Relaxed structures: AlOCl on MoS2

In the stack, the two sheets are strained by up to about 3% to share a cell.

The stack (Al12Cl12Mo8O12S16), relaxed in r2SCAN+rVV10:
60
Lattice="6.3098 0 0 -3.1549 10.9118 0 0 0 25.4865" pbc="T T F"
S 0 1.819 6.992
S 3.155 1.819 6.992
S 1.577 4.547 6.993
S 4.732 4.547 6.993
S 0 7.275 6.995
S 3.155 7.275 6.995
S -1.578 10.002 6.992
S 1.577 10.002 6.992
Mo 0 0.001 8.553
Mo 3.155 0.001 8.553
Mo 1.578 2.727 8.555
Mo 4.733 2.727 8.555
Mo 0 5.456 8.557
Mo 3.155 5.456 8.557
Mo -1.577 8.184 8.557
Mo 1.578 8.184 8.557
S 0.002 1.818 10.118
S 3.157 1.818 10.118
S 1.576 4.543 10.118
S 4.731 4.543 10.118
S 0.001 7.276 10.124
S 3.156 7.276 10.124
S -1.579 10.006 10.114
S 1.576 10.006 10.114
Cl 1.885 1.989 13.5
Cl 5.04 1.989 13.5
Cl -1.265 5.628 13.503
Cl 1.89 5.628 13.503
Cl -1.264 9.26 13.506
Cl 1.89 9.26 13.506
Al 0.31 1.988 15.174
Al 3.465 1.988 15.174
Al 0.31 5.626 15.174
Al 3.465 5.626 15.174
Al 0.31 9.262 15.175
Al 3.465 9.262 15.175
O 0.31 0.17 15.608
O 3.465 0.17 15.608
O 0.31 3.807 15.608
O 3.465 3.807 15.608
O 0.311 7.444 15.609
O 3.465 7.444 15.609
O 1.888 1.988 16.374
O 5.042 1.988 16.374
O -1.268 5.625 16.375
O 1.887 5.625 16.375
O -1.268 9.263 16.375
O 1.887 9.263 16.375
Al 1.887 0.17 16.809
Al 5.042 0.17 16.809
Al 1.887 3.807 16.809
Al 5.042 3.807 16.809
Al -1.268 7.444 16.809
Al 1.887 7.444 16.809
Cl 0.309 0.171 18.48
Cl 3.464 0.171 18.48
Cl 0.309 3.808 18.48
Cl 3.464 3.808 18.48
Cl 0.309 7.445 18.48
Cl 3.464 7.445 18.48
